Relaxed structures from a DFT study of the reaction O-H* + Si(OEt)4 → O-Si(OEt)3* + EtOH (first ligand exchange) on hydroxylated α-Al2O3(0001), with 15.3 bridging OH per nm²

They can include metastable forms and reference structures, such as a clean host or a free molecule. Learned potentials proposed many of the starting structures, and made any amorphous part.

A molecule (C8H20O4Si), relaxed in r2SCAN+rVV10:
33
C8H20O4Si
Si -0.007 -0.001 -0.002
C -1.731 -2.881 0.309
C -2.166 -1.596 -0.364
O -1.054 -0.872 -0.889
H -1.084 -2.672 1.163
H -1.181 -3.513 -0.391
H -2.603 -3.434 0.664
H -2.714 -0.96 0.337
H -2.821 -1.809 -1.212
C 0.34 2.606 2.093
C -0.364 1.291 2.353
O -0.891 0.726 1.152
H 0.694 3.036 3.032
H 1.199 2.463 1.435
H -0.338 3.318 1.62
H 0.317 0.575 2.822
H -1.215 1.437 3.022
C 2.086 -2.549 -0.68
C 2.349 -1.326 0.174
O 1.152 -0.834 0.776
H 1.626 -3.339 -0.086
H 1.417 -2.307 -1.508
H 3.023 -2.927 -1.094
H 3.028 -1.57 0.995
H 2.809 -0.532 -0.422
C -0.668 2.825 -1.724
C 0.155 1.63 -2.159
O 0.765 0.976 -1.046
H -0.048 3.537 -1.176
H -1.088 3.33 -2.596
H -1.489 2.515 -1.075
H -0.466 0.913 -2.705
H 0.969 1.943 -2.816

A slab (Al49C8H41O88Si), relaxed in r2SCAN+rVV10 with the first 35 atoms held:
187
Lattice="12.5758 0 0 -6.2879 10.891 0 0 0 27.5" pbc="T T F"
Al 0.001 0 6
Al 8.085 1.556 6
Al 3.594 3.112 6
Al -0.897 4.668 6
Al 7.187 6.224 6
Al 2.696 7.78 6
Al -1.796 9.335 6
O 11.002 0.59 6.137
O 1.299 1.069 6.137
O 3.871 1.453 6.137
O 6.511 2.146 6.137
O 9.383 2.625 6.137
O -0.621 3.009 6.137
O 2.019 3.702 6.137
O 4.892 4.181 6.137
O 7.464 4.565 6.137
O -2.472 5.258 6.137
O 0.401 5.737 6.137
O 2.972 6.121 6.137
O 5.612 6.814 6.137
O -4.091 7.293 6.137
O -1.519 7.677 6.137
O 1.121 8.369 6.137
O 3.994 8.848 6.137
O 6.565 9.233 6.137
O -3.37 9.925 6.137
O -0.498 10.404 6.137
O 2.074 10.789 6.137
Al 5.391 1.038 7.002
Al 0.899 2.594 7.002
Al 8.984 4.149 7.002
Al 4.492 5.705 7.002
Al 0.001 7.261 7.002
Al -4.491 8.817 7.002
Al 3.594 10.373 7.002
Al 2.696 0.518 7.28
Al 10.78 2.076 7.282
Al 6.288 3.631 7.281
Al 1.796 5.188 7.28
Al -2.693 6.742 7.282
Al 5.389 8.3 7.281
Al 0.9 9.854 7.282
O 4.278 0.062 8.28
O 6.789 0.561 8.281
O 9.597 0.936 8.281
O -0.216 1.62 8.279
O 2.298 2.111 8.27
O 5.106 2.488 8.277
O 7.864 3.18 8.286
O 10.378 3.672 8.279
O 0.612 4.044 8.276
O 3.379 4.734 8.272
O 5.892 5.228 8.279
O 8.697 5.6 8.283
O -1.115 6.287 8.282
O 1.401 6.782 8.28
O 4.208 7.157 8.28
O 6.97 7.846 8.281
O -3.091 8.337 8.277
O -0.281 8.711 8.279
O 2.478 9.403 8.28
O 4.993 9.896 8.278
O -4.772 10.267 8.279
Al 3.59 3.112 9.133
Al 7.185 6.226 9.148
Al 8.086 1.556 9.156
Al -0.899 4.664 9.154
Al 2.697 7.782 9.16
Al -1.791 9.329 9.151
Al -6.286 10.89 9.153
Al 5.388 1.031 9.61
Al 0.893 2.592 9.608
Al 8.976 4.154 9.616
Al 4.489 5.709 9.606
Al 0.006 7.258 9.614
Al -4.491 8.819 9.609
Al 3.59 10.377 9.614
O 2.209 3.587 10.438
O 8.361 0.129 10.467
O 11.184 0.484 10.469
O 1.112 0.961 10.465
O 3.864 1.661 10.456
O 6.683 2.035 10.478
O 9.187 2.528 10.473
O -0.631 3.228 10.455
O 4.701 4.076 10.457
O 7.45 4.793 10.48
O -2.289 5.143 10.476
O 0.214 5.627 10.467
O 2.978 6.332 10.467
O 5.794 6.709 10.473
O 8.307 7.186 10.461
O -1.513 7.896 10.465
O 1.314 8.25 10.471
O 3.805 8.747 10.461
O 6.567 9.463 10.459
O -3.18 9.804 10.47
O -0.677 10.295 10.468
Al 2.696 0.496 11.393
Al 10.775 2.077 11.384
Al 6.267 3.629 11.389
Al 1.801 5.182 11.388
Al -2.682 6.737 11.388
Al 5.39 8.329 11.388
Al 0.917 9.847 11.387
Al 12.558 0.028 11.73
Al 8.051 1.591 11.732
Al 3.554 3.085 11.681
Al -0.902 4.683 11.732
Al 7.179 6.262 11.709
Al 2.697 7.777 11.743
Al -1.803 9.351 11.722
O 0.645 4.204 12.531
O 6.943 0.443 12.621
O 9.595 1.125 12.579
O -0.415 1.555 12.63
O 2.413 1.982 12.571
H 0.341 2.167 12.601
O 5.09 2.684 12.576
O 7.635 3.128 12.632
O -2.034 3.559 12.621
O 3.155 4.581 12.626
O 5.971 5.18 12.617
O 8.698 5.765 12.577
O -1.312 6.205 12.635
O 1.581 6.648 12.613
O 4.25 7.443 12.623
O 6.784 7.781 12.612
O -2.927 8.217 12.615
H 7.53 8.402 12.641
O -0.263 8.875 12.569
O 2.285 9.318 12.624
O 5.127 9.81 12.588
H 3.053 9.914 12.647
O -4.766 10.419 12.567
O -2.214 10.871 12.629
H 4.82 0.603 12.651
H 8.384 3.748 12.65
H 3.988 5.062 12.671
H -0.548 6.808 12.657
H 4.653 6.59 12.807
H 7.362 0.145 13.432
H -1.62 3.255 13.432
H 0.991 4.18 13.429
H -2.512 7.923 13.43
H 5.4 9.433 13.427
H 9.763 1.404 13.478
H 2.7 1.823 13.472
H 5.086 3.058 13.462
H 6.298 4.884 13.472
H 8.851 6.056 13.476
H 1.918 6.387 13.48
H -0.088 9.131 13.474
H -4.585 10.662 13.474
H 5.528 6.808 14.847
H 4.36 1.104 14.944
H -0.628 4.873 14.86
H 3.358 7.981 14.96
O 1.768 3.669 15.104
H 0.134 2.484 15.232
O 4.445 3.814 15.219
O 2.887 6.03 15.216
H 6.152 2.751 15.49
Si 3.042 4.491 15.707
C 3.578 7.198 15.689
C 0.564 3.319 15.794
C 5.074 7.011 15.817
C -0.411 4.478 15.855
C 4.474 1.484 15.962
C 5.173 2.827 15.971
H 5.516 7.934 16.201
H -1.35 4.15 16.307
H 3.49 1.555 16.432
H 5.064 0.758 16.526
H -0.013 5.298 16.457
H 5.321 6.205 16.512
H 3.144 7.486 16.653
H 0.81 2.959 16.8
H 5.313 3.19 16.993
O 3.069 4.382 17.339
H 1.829 6.003 17.73
C 2.308 5.166 18.252
H 1.51 4.54 18.666
H 3.989 6.316 18.946
C 3.206 5.677 19.356
H 3.68 4.842 19.874
H 2.63 6.254 20.082

A slab (Al49C8H41O88Si), relaxed in r2SCAN+rVV10 with the first 35 atoms held:
187
Lattice="12.5758 0 0 -6.2879 10.891 0 0 0 27.5" pbc="T T F"
Al 0.001 0 6
Al 8.085 1.556 6
Al 3.594 3.112 6
Al -0.897 4.668 6
Al 7.187 6.224 6
Al 2.696 7.78 6
Al -1.796 9.335 6
O 11.002 0.59 6.137
O 1.299 1.069 6.137
O 3.871 1.453 6.137
O 6.511 2.146 6.137
O 9.383 2.625 6.137
O -0.621 3.009 6.137
O 2.019 3.702 6.137
O 4.892 4.181 6.137
O 7.464 4.565 6.137
O -2.472 5.258 6.137
O 0.401 5.737 6.137
O 2.972 6.121 6.137
O 5.612 6.814 6.137
O -4.091 7.293 6.137
O -1.519 7.677 6.137
O 1.121 8.369 6.137
O 3.994 8.848 6.137
O 6.565 9.233 6.137
O -3.37 9.925 6.137
O -0.498 10.404 6.137
O 2.074 10.789 6.137
Al 5.391 1.038 7.002
Al 0.899 2.594 7.002
Al 8.984 4.149 7.002
Al 4.492 5.705 7.002
Al 0.001 7.261 7.002
Al -4.491 8.817 7.002
Al 3.594 10.373 7.002
Al 2.696 0.518 7.279
Al 10.78 2.075 7.282
Al 6.289 3.63 7.28
Al 1.797 5.188 7.279
Al -2.693 6.742 7.282
Al 5.389 8.3 7.281
Al 0.9 9.854 7.282
O 4.278 0.061 8.28
O 6.789 0.561 8.281
O 9.597 0.936 8.281
O -0.216 1.621 8.28
O 2.298 2.111 8.27
O 5.106 2.487 8.276
O 7.865 3.18 8.286
O 10.378 3.672 8.28
O 0.612 4.044 8.276
O 3.379 4.734 8.27
O 5.892 5.228 8.278
O 8.697 5.6 8.284
O -1.114 6.287 8.282
O 1.401 6.782 8.28
O 4.209 7.157 8.279
O 6.971 7.846 8.281
O -3.09 8.337 8.278
O -0.281 8.71 8.279
O 2.478 9.403 8.281
O 4.992 9.896 8.278
O -4.773 10.267 8.279
Al 3.591 3.113 9.132
Al 7.185 6.226 9.149
Al 8.086 1.556 9.156
Al -0.898 4.664 9.154
Al 2.698 7.782 9.16
Al -1.791 9.329 9.151
Al -6.286 10.889 9.154
Al 5.389 1.031 9.61
Al 0.893 2.59 9.608
Al 8.976 4.155 9.616
Al 4.492 5.709 9.605
Al 0.007 7.258 9.614
Al -4.491 8.819 9.609
Al 3.59 10.378 9.614
O 2.208 3.585 10.436
O 8.361 0.13 10.468
O 11.185 0.485 10.469
O 1.113 0.961 10.466
O 3.864 1.659 10.454
O 6.683 2.035 10.478
O 9.188 2.529 10.474
O -0.628 3.23 10.46
O 4.701 4.075 10.453
O 7.451 4.794 10.48
O -2.288 5.144 10.477
O 0.216 5.627 10.47
O 2.979 6.332 10.464
O 5.796 6.71 10.47
O 8.307 7.187 10.462
O -1.513 7.896 10.465
O 1.313 8.248 10.473
O 3.804 8.748 10.461
O 6.567 9.463 10.459
O -3.18 9.803 10.47
O -0.676 10.295 10.468
Al 2.695 0.495 11.394
Al 10.776 2.078 11.386
Al 6.266 3.63 11.39
Al 1.807 5.18 11.381
Al -2.684 6.738 11.388
Al 5.39 8.328 11.388
Al 0.917 9.847 11.387
Al 12.558 0.029 11.732
Al 8.05 1.593 11.733
Al 3.555 3.081 11.678
Al -0.904 4.686 11.733
Al 7.177 6.262 11.711
Al 2.696 7.777 11.743
Al -1.802 9.35 11.722
O 0.646 4.193 12.536
O 6.944 0.443 12.623
H 4.819 0.604 12.644
O 9.595 1.125 12.578
O -0.416 1.555 12.633
O 2.416 1.98 12.572
H 0.34 2.168 12.608
O 5.092 2.683 12.571
O 7.635 3.128 12.633
O -2.033 3.562 12.622
O 3.155 4.576 12.618
O 5.966 5.183 12.611
O 8.698 5.767 12.578
O -1.309 6.208 12.635
O 1.592 6.638 12.622
O 4.249 7.448 12.621
O 6.783 7.781 12.613
O -2.927 8.217 12.615
H 7.528 8.404 12.643
O -0.262 8.872 12.57
O 2.283 9.317 12.623
O 5.125 9.811 12.586
H 3.053 9.912 12.647
O -4.766 10.419 12.568
O -2.212 10.869 12.628
H 8.383 3.75 12.652
H 3.984 5.065 12.665
H -0.552 6.82 12.65
H 4.649 6.599 12.831
H 7.368 0.142 13.43
H -1.619 3.262 13.434
H 0.98 4.248 13.431
H -2.515 7.925 13.432
H 5.389 9.438 13.429
H 9.766 1.399 13.479
H 2.699 1.827 13.476
H 5.083 3.067 13.454
H 6.265 4.9 13.481
H 8.849 6.057 13.477
H 1.976 6.371 13.468
H -0.089 9.133 13.473
H -4.585 10.669 13.473
H 4.832 1.162 14.874
H -0.07 5.348 14.919
H 5.482 7.166 14.886
H 3.153 8.013 15.024
O 3.02 5.998 15.131
H 0.099 2.844 15.182
O 4.618 3.85 15.178
O 1.996 3.534 15.294
H 6.436 2.98 15.426
Si 3.226 4.51 15.733
C 3.486 7.229 15.707
C 0.668 3.515 15.834
C 4.918 1.532 15.897
C 5.458 2.947 15.915
C 0.015 4.881 15.903
C 4.992 7.263 15.856
H -0.995 4.774 16.307
H 5.29 8.221 16.292
H 5.594 0.871 16.444
H 3.934 1.476 16.368
H 5.34 6.471 16.524
H 0.574 5.553 16.558
H 2.996 7.364 16.677
H 0.695 3.057 16.829
H 5.576 3.318 16.938
O 3.288 4.674 17.359
H 2.683 2.75 17.864
C 3.065 3.664 18.335
H 4.024 3.413 18.801
H 1.127 4.4 18.923
C 2.091 4.168 19.377
H 2.476 5.075 19.845
H 1.937 3.415 20.153

A slab (Al49C8H41O88Si), relaxed in r2SCAN+rVV10 with the first 35 atoms held:
187
Lattice="12.5758 0 0 -6.2879 10.891 0 0 0 27.5" pbc="T T F"
Al 0.001 0 6
Al 8.085 1.556 6
Al 3.594 3.112 6
Al -0.897 4.668 6
Al 7.187 6.224 6
Al 2.696 7.78 6
Al -1.796 9.335 6
O 11.002 0.59 6.137
O 1.299 1.069 6.137
O 3.871 1.453 6.137
O 6.511 2.146 6.137
O 9.383 2.625 6.137
O -0.621 3.009 6.137
O 2.019 3.702 6.137
O 4.892 4.181 6.137
O 7.464 4.565 6.137
O -2.472 5.258 6.137
O 0.401 5.737 6.137
O 2.972 6.121 6.137
O 5.612 6.814 6.137
O -4.091 7.293 6.137
O -1.519 7.677 6.137
O 1.121 8.369 6.137
O 3.994 8.848 6.137
O 6.565 9.233 6.137
O -3.37 9.925 6.137
O -0.498 10.404 6.137
O 2.074 10.789 6.137
Al 5.391 1.038 7.002
Al 0.899 2.594 7.002
Al 8.984 4.149 7.002
Al 4.492 5.705 7.002
Al 0.001 7.261 7.002
Al -4.491 8.817 7.002
Al 3.594 10.373 7.002
Al 2.696 0.518 7.28
Al 10.78 2.075 7.281
Al 6.288 3.63 7.28
Al 1.797 5.187 7.28
Al -2.693 6.742 7.281
Al 5.389 8.3 7.281
Al 0.9 9.854 7.281
O 4.278 0.062 8.281
O 6.789 0.56 8.28
O 9.597 0.936 8.279
O -0.215 1.621 8.281
O 2.297 2.112 8.273
O 5.105 2.487 8.278
O 7.865 3.179 8.285
O 10.379 3.672 8.279
O 0.614 4.044 8.276
O 3.377 4.733 8.274
O 5.891 5.227 8.278
O 8.696 5.599 8.282
O -1.114 6.288 8.28
O 1.402 6.782 8.28
O 4.207 7.156 8.279
O 6.971 7.846 8.279
O -3.09 8.337 8.277
O -0.28 8.711 8.28
O 2.478 9.402 8.281
O 4.992 9.896 8.277
O -4.772 10.268 8.279
Al 3.592 3.111 9.14
Al -0.897 4.665 9.149
Al 7.184 6.227 9.148
Al 8.086 1.555 9.154
Al 2.698 7.782 9.159
Al -1.792 9.329 9.152
Al -6.286 10.889 9.154
Al 5.388 1.031 9.611
Al 0.892 2.589 9.608
Al 8.974 4.154 9.614
Al 4.49 5.707 9.606
Al 0.006 7.26 9.613
Al -4.49 8.819 9.609
Al 3.591 10.377 9.613
O 8.363 0.128 10.465
O 11.186 0.485 10.468
O 1.114 0.962 10.469
O 3.864 1.66 10.46
O 6.686 2.034 10.475
O 9.19 2.528 10.471
O -0.626 3.233 10.459
O 2.201 3.581 10.451
O 4.696 4.072 10.455
O 7.449 4.793 10.477
O -2.292 5.147 10.472
O 0.217 5.632 10.466
O 2.978 6.33 10.469
O 5.794 6.712 10.466
O 8.306 7.186 10.46
O -1.514 7.897 10.464
O 1.314 8.244 10.476
O 3.805 8.746 10.459
O 6.567 9.464 10.458
O -3.18 9.805 10.47
O -0.674 10.295 10.469
Al 2.696 0.495 11.397
Al 10.777 2.078 11.387
Al 6.265 3.631 11.387
Al 1.804 5.175 11.383
Al -2.688 6.741 11.389
Al 5.391 8.329 11.386
Al 0.919 9.845 11.385
Al -0.018 0.03 11.732
Al 8.054 1.591 11.728
Al 3.554 3.081 11.696
Al -0.915 4.69 11.72
Al 7.174 6.258 11.71
Al 2.702 7.776 11.742
Al -1.801 9.351 11.723
O 0.627 4.205 12.547
O 6.956 0.438 12.628
O 9.597 1.124 12.577
O -0.415 1.556 12.63
O 2.428 1.972 12.599
H 0.339 2.171 12.618
O 5.098 2.676 12.57
O 7.64 3.129 12.622
O -2.038 3.562 12.616
H 8.384 3.755 12.638
O 3.147 4.575 12.633
O 5.957 5.184 12.595
O 8.695 5.768 12.576
O -1.315 6.208 12.631
O 1.602 6.636 12.641
O 4.251 7.441 12.624
O 6.786 7.783 12.603
O -2.929 8.219 12.613
H 7.531 8.406 12.634
O -0.26 8.87 12.57
O 2.288 9.315 12.621
O 5.124 9.81 12.583
H 3.059 9.907 12.645
O -4.768 10.417 12.568
O -2.211 10.866 12.632
H 4.816 0.606 12.656
H 3.976 5.062 12.685
H -0.565 6.826 12.655
H 4.658 6.584 12.796
H 7.403 0.119 13.417
H -1.622 3.274 13.432
H 0.82 4.463 13.447
H -2.527 7.928 13.435
H 5.382 9.44 13.43
H 9.767 1.396 13.478
H 2.779 1.782 13.473
H 5.172 3.023 13.467
H 6.175 4.907 13.493
H 8.827 6.056 13.479
H 2.03 6.348 13.455
H -0.093 9.134 13.474
H -4.591 10.671 13.473
H 5.749 7.239 14.742
H 5.702 1.242 14.827
H 0.483 2.878 14.894
H 7.269 3.151 15.018
O 5.394 3.906 15.163
H 3.37 7.788 15.177
H 0.629 4.568 15.449
O 3.511 5.777 15.402
C 6.431 3.063 15.711
C 5.993 1.618 15.81
O 2.963 3.188 15.836
C 0.556 3.526 15.77
C 3.892 7.094 15.84
C 5.385 7.327 15.767
Si 4.063 4.379 15.995
H 5.609 8.34 16.115
H 6.825 1.011 16.177
H -0.358 3.421 16.358
H 5.926 6.629 16.411
H 5.15 1.495 16.493
C 1.758 3.15 16.606
H 6.728 3.464 16.686
H 3.525 7.233 16.862
H 1.654 2.128 16.984
H 1.841 3.818 17.473
O 4.418 4.616 17.573
H 3.922 2.729 18.282
C 4.482 3.62 18.589
H 5.527 3.319 18.724
H 2.881 4.467 19.754
C 3.926 4.178 19.879
H 4.49 5.059 20.186
H 3.987 3.432 20.673

A slab (Al49C8H41O88Si), relaxed in r2SCAN+rVV10 with the first 35 atoms held:
187
Lattice="12.5758 0 0 -6.2879 10.891 0 0 0 27.5" pbc="T T F"
Al 0.001 0 6
Al 8.085 1.556 6
Al 3.594 3.112 6
Al -0.897 4.668 6
Al 7.187 6.224 6
Al 2.696 7.78 6
Al -1.796 9.335 6
O 11.002 0.59 6.137
O 1.299 1.069 6.137
O 3.871 1.453 6.137
O 6.511 2.146 6.137
O 9.383 2.625 6.137
O -0.621 3.009 6.137
O 2.019 3.702 6.137
O 4.892 4.181 6.137
O 7.464 4.565 6.137
O -2.472 5.258 6.137
O 0.401 5.737 6.137
O 2.972 6.121 6.137
O 5.612 6.814 6.137
O -4.091 7.293 6.137
O -1.519 7.677 6.137
O 1.121 8.369 6.137
O 3.994 8.848 6.137
O 6.565 9.233 6.137
O -3.37 9.925 6.137
O -0.498 10.404 6.137
O 2.074 10.788 6.137
Al 5.39 1.038 7.002
Al 0.899 2.594 7.002
Al 8.984 4.149 7.002
Al 4.492 5.705 7.002
Al 0.001 7.261 7.002
Al -4.49 8.817 7.002
Al 3.594 10.373 7.002
Al 2.696 0.519 7.281
Al 10.78 2.075 7.281
Al 6.289 3.631 7.28
Al 1.798 5.187 7.281
Al -2.694 6.743 7.281
Al 5.39 8.298 7.281
Al 0.899 9.854 7.281
O 4.275 0.066 8.281
O 6.789 0.559 8.278
O 9.598 0.933 8.279
O -0.216 1.621 8.281
O 2.298 2.115 8.279
O 5.107 2.489 8.278
O 7.869 3.177 8.281
O 10.382 3.671 8.278
O 0.615 4.043 8.277
O 3.377 4.733 8.281
O 5.891 5.227 8.278
O 8.7 5.601 8.279
O -1.115 6.289 8.278
O 1.399 6.783 8.277
O 4.208 7.156 8.28
O 6.97 7.845 8.28
O -3.093 8.34 8.278
O -0.283 8.712 8.278
O 2.48 9.401 8.281
O 4.992 9.894 8.279
O -4.775 10.269 8.28
Al -0.895 4.668 9.148
Al 7.188 6.223 9.149
Al -1.793 9.334 9.15
Al 8.087 1.554 9.151
Al 3.595 3.111 9.15
Al 2.695 7.777 9.154
Al -6.287 10.89 9.151
Al 5.389 1.038 9.611
Al 0.897 2.594 9.611
Al 8.982 4.15 9.61
Al 4.487 5.707 9.612
Al -0.001 7.261 9.611
Al -4.493 8.819 9.611
Al 3.591 10.371 9.613
O 8.361 0.121 10.465
O 11.186 0.478 10.47
O 1.113 0.965 10.467
O 3.87 1.677 10.464
O 6.696 2.034 10.469
O 9.197 2.521 10.467
O -0.623 3.23 10.462
O 2.201 3.588 10.471
O 4.709 4.075 10.462
O 7.464 4.789 10.464
O -2.29 5.144 10.469
O 0.213 5.629 10.456
O 2.968 6.344 10.464
O 5.798 6.702 10.468
O 8.299 7.19 10.465
O -1.524 7.901 10.459
O 1.306 8.258 10.467
O 3.808 8.742 10.469
O 6.565 9.457 10.466
O -3.188 9.814 10.47
O -0.685 10.3 10.464
Al 2.697 0.52 11.386
Al 10.78 2.074 11.385
Al 6.291 3.63 11.385
Al 1.792 5.184 11.398
Al -2.691 6.741 11.383
Al 5.391 8.298 11.389
Al 0.899 9.851 11.387
Al 12.556 0.022 11.723
Al 8.063 1.575 11.723
Al 3.574 3.134 11.719
Al -0.914 4.684 11.715
Al 7.165 6.244 11.717
Al 2.674 7.79 11.727
Al -1.821 9.355 11.719
O 6.935 0.443 12.607
H 4.83 0.596 12.645
O 9.605 1.101 12.573
O -0.418 1.547 12.627
O 2.455 2.001 12.617
H 0.331 2.168 12.639
O 5.116 2.656 12.568
O 7.664 3.097 12.632
O -2.041 3.555 12.614
O 0.614 4.228 12.584
O 3.179 4.657 12.615
O 6.046 5.11 12.612
H 3.921 5.285 12.64
O 8.704 5.775 12.576
O -1.313 6.212 12.613
O 1.538 6.67 12.599
H -0.558 6.825 12.642
O 4.22 7.32 12.565
O 6.768 7.764 12.631
O -2.936 8.22 12.618
O -0.279 8.878 12.558
O 2.277 9.321 12.626
O 5.144 9.78 12.612
H 3.03 9.936 12.647
O -4.767 10.438 12.572
O -2.215 10.877 12.631
H 8.419 3.71 12.659
H 7.52 8.381 12.652
H 7.311 0.157 13.442
H 2.868 1.695 13.428
H -1.622 3.264 13.429
H 6.458 4.819 13.428
H -2.521 7.942 13.44
H 5.54 9.49 13.437
H 9.766 1.382 13.473
H 5.288 2.922 13.471
H 0.722 4.577 13.478
H 8.824 6.124 13.459
H 1.796 6.369 13.476
H 4.388 7.548 13.479
H -0.147 9.111 13.476
H -4.606 10.708 13.476
H -2.037 5.461 14.632
H 1.47 8.341 14.641
H 2.679 3.95 14.776
H 0.607 2.572 14.92
O 1.178 5.216 15.264
H -0.269 10.084 15.267
H 8.418 6.599 15.429
C 1.995 4.073 15.617
C -2.38 5.383 15.669
C 1.059 8.413 15.652
C 1.158 2.831 15.827
H 9.641 4.446 15.776
O -0.035 7.493 15.784
H 1.373 10.535 15.767
H -2.706 7.501 15.909
C 0.564 9.817 15.925
C -3.252 6.565 16.043
H 1.81 1.99 16.079
Si 0.197 5.978 16.332
H 1.854 8.153 16.363
H 2.562 4.322 16.517
H 0.449 2.964 16.648
O -1.253 5.294 16.552
H 0.213 9.916 16.953
H -3.563 6.495 17.087
O 0.978 5.903 17.755
H -0.682 7.952 18.516
C 0.37 6.137 19.025
H -0.539 5.533 19.107
H 0.96 8.207 19.131
C 0.057 7.603 19.239
H 1.08 5.782 19.775
H -0.345 7.76 20.242

A slab (Al49C6H35O87Si), relaxed in r2SCAN+rVV10 with the first 35 atoms held:
178
Lattice="12.5758 0 0 -6.2879 10.891 0 0 0 27.5" pbc="T T F"
Al 0.001 0 6
Al 8.085 1.556 6
Al 3.594 3.112 6
Al -0.897 4.668 6
Al 7.187 6.224 6
Al 2.696 7.78 6
Al -1.796 9.335 6
O 11.002 0.59 6.137
O 1.299 1.069 6.137
O 3.871 1.453 6.137
O 6.511 2.146 6.137
O 9.383 2.625 6.137
O -0.621 3.009 6.137
O 2.019 3.702 6.137
O 4.892 4.181 6.137
O 7.464 4.565 6.137
O -2.472 5.258 6.137
O 0.401 5.737 6.137
O 2.972 6.121 6.137
O 5.612 6.814 6.137
O -4.091 7.293 6.137
O -1.519 7.677 6.137
O 1.121 8.369 6.137
O 3.994 8.848 6.137
O 6.565 9.233 6.137
O -3.37 9.925 6.137
O -0.498 10.404 6.137
O 2.074 10.789 6.137
Al 5.391 1.038 7.002
Al 0.899 2.594 7.002
Al 8.984 4.149 7.002
Al 4.492 5.705 7.002
Al 0.001 7.261 7.002
Al -4.491 8.817 7.002
Al 3.594 10.373 7.002
Al 2.696 0.519 7.28
Al 10.78 2.075 7.281
Al 6.289 3.631 7.281
Al 1.797 5.187 7.281
Al -2.695 6.742 7.28
Al 5.39 8.299 7.282
Al 0.899 9.855 7.28
O 4.275 0.065 8.279
O 6.79 0.559 8.278
O 9.599 0.933 8.28
O -0.215 1.622 8.281
O 2.298 2.115 8.277
O 5.107 2.488 8.278
O 7.869 3.176 8.281
O 10.382 3.671 8.276
O 0.617 4.047 8.281
O 3.376 4.734 8.284
O 5.89 5.226 8.275
O 8.699 5.6 8.278
O -1.112 6.287 8.28
O 1.4 6.783 8.277
O 4.203 7.153 8.285
O 6.969 7.846 8.278
O -3.094 8.339 8.275
O -0.282 8.711 8.278
O 2.478 9.402 8.278
O 4.993 9.896 8.278
O -4.775 10.269 8.279
Al 3.596 3.11 9.149
Al -0.897 4.665 9.148
Al 7.184 6.222 9.148
Al 2.691 7.783 9.15
Al -1.795 9.333 9.149
Al 0.002 0 9.153
Al 8.087 1.554 9.154
Al 5.391 1.036 9.611
Al 0.898 2.595 9.611
Al 8.981 4.148 9.609
Al 4.484 5.707 9.617
Al 0 7.264 9.611
Al -4.494 8.82 9.609
Al 3.593 10.375 9.612
O -1.531 7.895 10.449
O 8.362 0.121 10.465
O 11.188 0.48 10.471
O 1.115 0.967 10.468
O 3.873 1.675 10.463
O 6.698 2.032 10.468
O 9.199 2.521 10.469
O -0.623 3.236 10.457
O 2.207 3.584 10.47
O 4.711 4.074 10.462
O 7.465 4.788 10.462
O -2.286 5.145 10.463
O 0.225 5.645 10.482
O 2.949 6.337 10.484
O 5.8 6.701 10.46
O 8.296 7.188 10.459
O 1.313 8.252 10.468
O 3.811 8.743 10.456
O 6.567 9.46 10.464
O -3.187 9.814 10.468
O -0.685 10.296 10.461
Al 2.699 0.518 11.386
Al 10.782 2.078 11.389
Al 6.296 3.628 11.385
Al 1.802 5.165 11.409
Al -2.703 6.74 11.37
Al 5.398 8.301 11.391
Al 0.9 9.851 11.387
Al 12.556 0.024 11.727
Al 8.066 1.571 11.729
Al 3.584 3.127 11.717
Al -0.914 4.692 11.716
Al 7.161 6.245 11.718
Al 2.695 7.797 11.715
Al -1.816 9.355 11.72
H -0.611 6.892 12.55
O 4.245 7.327 12.517
O -0.272 8.878 12.523
O 6.932 0.443 12.6
O 9.61 1.103 12.572
O -0.415 1.553 12.626
O 2.46 2.003 12.619
H 0.336 2.172 12.63
O 5.121 2.654 12.568
O 7.666 3.097 12.63
O -2.036 3.567 12.615
O 0.623 4.233 12.557
O 3.187 4.653 12.612
O 6.043 5.11 12.608
H 3.929 5.282 12.626
O 8.706 5.767 12.563
O -1.317 6.228 12.612
O 6.78 7.77 12.624
O -2.947 8.224 12.601
H 7.54 8.376 12.638
O 2.274 9.314 12.622
O 5.148 9.784 12.615
O -4.764 10.443 12.572
O -2.217 10.875 12.63
H 4.837 0.583 12.65
H 8.42 3.71 12.651
H 3.027 9.927 12.668
O 1.622 6.705 12.762
H 7.261 0.133 13.447
H 2.882 1.696 13.427
H -1.631 3.283 13.438
H 6.44 4.829 13.436
H -2.572 7.942 13.438
H 5.544 9.449 13.423
H 9.77 1.358 13.48
H 5.296 2.918 13.47
H 0.751 4.489 13.481
H 8.862 6.041 13.466
H 4.299 7.442 13.47
H -0.029 8.835 13.455
H -4.606 10.711 13.476
Si 1.599 6.754 14.367
H 1.053 2.645 14.92
H 2.956 4.247 14.938
O 0.478 7.815 14.936
O 1.181 5.305 15.028
H -1.318 6.794 15.031
O 3.047 7.223 14.973
H -1.728 9.297 15.049
H 4.034 9.684 15.272
H 2.289 9.766 15.511
C 2.111 4.383 15.619
C -0.718 7.475 15.646
C 1.401 3.072 15.863
C -1.469 8.75 15.96
C 3.224 9.431 15.959
C 3.178 7.937 16.203
H 2.082 2.359 16.333
H 0.541 3.211 16.522
H -2.392 8.522 16.497
H 2.479 4.811 16.558
H -0.453 6.942 16.565
H -0.861 9.408 16.584
H 4.102 7.589 16.672
H 2.348 7.688 16.875
H 3.383 9.963 16.9
